Relaxed structures: I41/amd YVO4(110) on Fm-3m SrS(100)

3 cells of YVO4(110) on 5 of SrS(100), with [001] along [001]; the film is strained by −0.1% and −4.1% in the plane and +1.9% along its normal. The learned potential PET-MAD placed the film on the substrate, for up to three pairs of terminations. DFT then relaxed up to 6 Å on each side of the interface, with the rest of the substrate held and the rest of the film rigid, and the same atoms of each slab alone.

The interface (96 O, 30 S, 30 Sr, 24 V and 24 Y atoms), relaxed in r2SCAN+rVV10:
204
Lattice="4.2603 4.2603 0 -12.7808 8.5205 0 0 0 51.2" pbc="T T F"
S 0.004 0.003 6.798
Sr -2.126 2.133 6.844
Sr 2.134 2.133 6.844
S -4.257 4.264 6.798
S 0.004 4.264 6.798
Sr -6.387 6.393 6.844
Sr -2.126 6.393 6.844
S -8.517 8.524 6.798
S -4.257 8.524 6.798
Sr -6.387 10.653 6.844
Sr 0.005 0.004 9.786
S -2.127 2.134 9.801
S 2.133 2.134 9.801
Sr -4.255 4.264 9.786
Sr 0.005 4.264 9.786
S -6.387 6.395 9.801
S -2.127 6.395 9.801
Sr -8.516 8.524 9.786
Sr -4.255 8.524 9.786
S -6.387 10.655 9.801
S 0 0 12.808
Sr -2.13 2.13 12.808
Sr 2.13 2.13 12.808
S -4.26 4.26 12.808
S 0 4.26 12.808
Sr -6.39 6.39 12.808
Sr -2.13 6.39 12.808
S -8.521 8.521 12.808
S -4.26 8.521 12.808
Sr -6.39 10.651 12.808
Sr 0 0 15.82
S -2.13 2.13 15.82
S 2.13 2.13 15.82
Sr -4.26 4.26 15.82
Sr 0 4.26 15.82
S -6.39 6.39 15.82
S -2.13 6.39 15.82
Sr -8.521 8.521 15.82
Sr -4.26 8.521 15.82
S -6.39 10.651 15.82
Sr -2.131 2.131 18.787
S -4.319 4.23 18.807
S 0 4.26 18.782
Sr -2.18 6.351 18.836
S -12.723 8.551 18.807
Sr -10.601 10.69 18.836
Sr -6.425 6.372 18.909
S -8.496 8.55 18.9
S -4.286 8.492 18.899
Sr -6.357 10.67 18.909
S -2.131 2.131 21.697
Sr -0.001 4.261 21.683
Sr 0.061 0.15 21.775
Sr -4.322 4.111 21.776
S 2.2 2.332 21.909
S -2.202 6.189 21.907
Sr -4.285 8.412 21.941
Sr -8.498 8.629 21.943
S -6.447 6.281 22.015
S -6.335 10.76 22.015
O -0.364 0.671 24.213
O -3.895 3.589 24.212
O -7.843 8.283 24.381
O -4.937 8.756 24.379
O -2.371 7.276 24.808
O -10.407 9.762 24.806
V -6.389 8.518 25.229
V 0.807 1.228 25.344
V -0.804 7.289 25.345
Y -8.519 6.388 25.4
Y 2.878 3.387 25.453
Y -2.875 5.129 25.454
O 0.696 2.848 26
O -0.692 5.668 25.997
O -6.399 7.091 26.191
O -6.377 9.944 26.193
O -4.814 4.241 26.527
O -12.223 8.533 26.525
O -2.035 3.555 26.895
O 2.039 4.961 26.895
O -9.315 7.763 27.016
O -3.462 9.273 27.015
O -3.61 6.414 27.116
O -9.167 10.621 27.113
V -2.129 2.128 27.832
Y 0.002 4.258 27.785
Y -5.683 5.737 27.954
V -3.556 7.872 27.976
V -9.223 9.165 27.976
Y -7.095 11.3 27.954
O -0.719 2.208 28.771
O 0.721 6.309 28.77
O -4.99 7.787 28.869
O -7.79 9.251 28.871
O -2.188 7.962 28.954
O -10.593 9.076 28.952
O 1.445 3.468 29.515
O -1.445 5.05 29.513
O -4.266 4.905 29.587
O -7.109 6.476 29.562
O -5.671 10.563 29.565
O -8.514 12.133 29.585
Y 0.711 1.417 30.491
V 2.841 3.549 30.493
V -2.839 4.969 30.493
V -8.519 6.389 30.493
Y -0.709 7.098 30.491
Y -6.389 8.518 30.491
O -2.953 3.573 31.453
O 2.958 4.942 31.456
O -2.722 6.362 31.456
O -8.402 7.782 31.456
O -4.373 9.253 31.453
O -10.054 10.673 31.453
O -0.114 2.864 32.089
O -5.795 4.284 32.089
O 0.118 5.652 32.089
O -5.562 7.072 32.089
O -11.243 8.493 32.089
O -7.215 9.964 32.089
Y -2.128 2.129 33.053
V 0.001 4.258 33.051
V -5.679 5.678 33.051
Y -3.549 7.809 33.053
Y -9.229 9.229 33.053
V -7.099 11.358 33.051
O -1.386 4.141 34.018
O 1.388 4.376 34.019
O -7.067 5.561 34.018
O -4.292 5.796 34.019
O -9.973 7.216 34.019
O -8.487 11.241 34.018
O -0.678 1.3 34.647
O -3.584 2.958 34.643
O -2.098 6.98 34.647
O -7.778 8.4 34.647
O -5.003 8.638 34.643
O -10.684 10.058 34.643
V 0.711 1.418 35.613
Y 2.841 3.548 35.611
Y -2.839 4.968 35.611
Y -8.519 6.388 35.611
V -0.709 7.099 35.613
V -6.389 8.519 35.613
O 0.828 2.811 36.577
O -4.852 4.232 36.577
O -0.823 5.703 36.573
O -6.503 7.123 36.573
O -12.184 8.543 36.573
O -6.272 9.912 36.577
O -2.012 3.522 37.21
O 2.016 4.994 37.209
O -3.665 6.414 37.209
O -9.345 7.834 37.209
O -3.432 9.203 37.21
O -9.113 10.623 37.21
V -2.129 2.127 38.171
Y 0.002 4.259 38.173
Y -5.679 5.679 38.173
V -3.549 7.808 38.171
V -9.229 9.228 38.171
Y -7.099 11.359 38.173
O -0.723 2.209 39.116
O 0.725 6.308 39.116
O -4.956 7.728 39.116
O -2.143 7.89 39.116
O -10.636 9.148 39.116
O -7.823 9.31 39.116
O 1.433 3.455 39.791
O -4.247 4.875 39.791
O -1.431 5.063 39.787
O -7.112 6.483 39.787
O -5.667 10.555 39.791
O -8.532 12.164 39.787
V 2.842 3.55 40.714
V -2.838 4.97 40.714
V -8.518 6.39 40.714
Y 0.711 1.419 40.781
Y -0.709 7.099 40.781
Y -6.389 8.519 40.781
O -2.903 3.544 41.634
O 2.907 4.976 41.634
O -2.773 6.396 41.634
O -8.453 7.816 41.634
O -4.324 9.224 41.634
O -10.004 10.644 41.634
O 0.013 2.817 42.472
O -5.668 4.237 42.472
O -0.009 5.705 42.472
O -5.69 7.125 42.472
O -11.37 8.545 42.472
O -7.088 9.917 42.472
Y -2.128 2.13 43.173
Y -3.548 7.81 43.173
Y -9.228 9.23 43.173
V 0.002 4.26 43.447
V -5.678 5.681 43.447
V -7.099 11.361 43.447
O -1.406 3.93 44.316
O 1.411 4.589 44.316
O -7.086 5.35 44.316
O -4.27 6.009 44.316
O -9.95 7.429 44.316
O -8.506 11.03 44.316

The strained slab of I41/amd YVO4(110) alone (96 O, 24 V and 24 Y atoms), relaxed in r2SCAN+rVV10:
144
Lattice="4.2603 4.2603 0 -12.7808 8.5205 0 0 0 33.6" pbc="T T F"
O -0.693 1.087 6.821
O -3.565 3.172 6.82
O -2.113 6.768 6.821
O -7.794 8.188 6.821
O -4.985 8.852 6.82
O -10.665 10.272 6.82
V 0.712 1.419 7.697
V -0.709 7.099 7.697
V -6.389 8.519 7.697
Y 2.841 3.549 7.948
Y -2.839 4.969 7.948
Y -8.519 6.389 7.948
O 0.698 2.858 8.673
O -4.983 4.278 8.673
O -0.694 5.66 8.671
O -6.374 7.08 8.671
O -12.055 8.5 8.671
O -6.403 9.958 8.673
O -2.063 3.556 9.493
O 2.067 4.961 9.495
O -3.614 6.381 9.495
O -9.294 7.801 9.495
O -3.483 9.236 9.493
O -9.163 10.656 9.493
V -2.129 2.129 10.415
Y 0.001 4.259 10.358
Y -5.679 5.679 10.358
V -3.549 7.809 10.415
V -9.23 9.229 10.415
Y -7.099 11.359 10.358
O -0.725 2.22 11.348
O 0.725 6.299 11.346
O -4.955 7.719 11.346
O -2.145 7.9 11.348
O -10.636 9.139 11.346
O -7.825 9.32 11.348
O 1.433 3.472 12.017
O -4.247 4.892 12.017
O -1.433 5.047 12.015
O -7.113 6.467 12.015
O -5.667 10.572 12.017
O -8.533 12.148 12.015
Y 0.711 1.418 12.959
V 2.841 3.549 12.961
V -2.839 4.969 12.961
V -8.52 6.389 12.961
Y -0.709 7.098 12.959
Y -6.39 8.518 12.959
O -2.954 3.573 13.921
O 2.958 4.942 13.925
O -2.722 6.362 13.925
O -8.402 7.782 13.925
O -4.374 9.254 13.921
O -10.054 10.674 13.921
O -0.115 2.864 14.557
O -5.795 4.284 14.557
O 0.118 5.652 14.558
O -5.563 7.073 14.558
O -11.243 8.493 14.558
O -7.215 9.964 14.557
Y -2.129 2.129 15.521
V 0.001 4.258 15.519
V -5.679 5.678 15.519
Y -3.549 7.809 15.521
Y -9.229 9.229 15.521
V -7.099 11.358 15.519
O -1.387 4.141 16.487
O 1.388 4.376 16.487
O -7.067 5.561 16.487
O -4.293 5.796 16.487
O -9.973 7.216 16.487
O -8.487 11.241 16.487
O -0.678 1.3 17.115
O -3.584 2.958 17.111
O -2.098 6.98 17.115
O -7.778 8.4 17.115
O -5.004 8.638 17.111
O -10.684 10.058 17.111
V 0.711 1.419 18.081
Y 2.841 3.548 18.08
Y -2.839 4.968 18.08
Y -8.52 6.388 18.08
V -0.709 7.099 18.081
V -6.389 8.519 18.081
O 0.828 2.812 19.045
O -4.852 4.232 19.045
O -0.823 5.703 19.041
O -6.504 7.123 19.041
O -12.184 8.543 19.041
O -6.272 9.912 19.045
O -2.012 3.522 19.678
O 2.016 4.994 19.677
O -3.665 6.414 19.677
O -9.345 7.834 19.677
O -3.433 9.203 19.678
O -9.113 10.623 19.678
V -2.129 2.128 20.639
Y 0.001 4.259 20.641
Y -5.679 5.679 20.641
V -3.549 7.808 20.639
V -9.229 9.228 20.639
Y -7.099 11.36 20.641
O -0.723 2.209 21.584
O 0.724 6.308 21.584
O -4.956 7.728 21.584
O -2.143 7.89 21.584
O -10.636 9.148 21.584
O -7.824 9.31 21.584
O 1.433 3.455 22.259
O -4.247 4.875 22.259
O -1.432 5.063 22.256
O -7.112 6.484 22.256
O -5.668 10.555 22.259
O -8.532 12.164 22.256
Y 0.711 1.419 23.249
V 2.842 3.55 23.182
V -2.838 4.97 23.182
V -8.519 6.39 23.182
Y -0.709 7.099 23.249
Y -6.389 8.52 23.249
O -2.904 3.544 24.102
O 2.907 4.976 24.103
O -2.773 6.396 24.103
O -8.454 7.816 24.103
O -4.324 9.224 24.102
O -10.004 10.644 24.102
O 0.013 2.817 24.94
O -5.668 4.237 24.94
O -0.009 5.705 24.94
O -5.69 7.125 24.94
O -11.37 8.545 24.94
O -7.088 9.917 24.94
Y -2.128 2.13 25.641
Y -3.548 7.81 25.641
Y -9.228 9.23 25.641
V 0.002 4.261 25.915
V -5.679 5.681 25.915
V -7.099 11.361 25.915
O -1.406 3.93 26.784
O 1.411 4.589 26.784
O -7.087 5.35 26.784
O -4.27 6.009 26.784
O -9.95 7.429 26.784
O -8.507 11.03 26.784
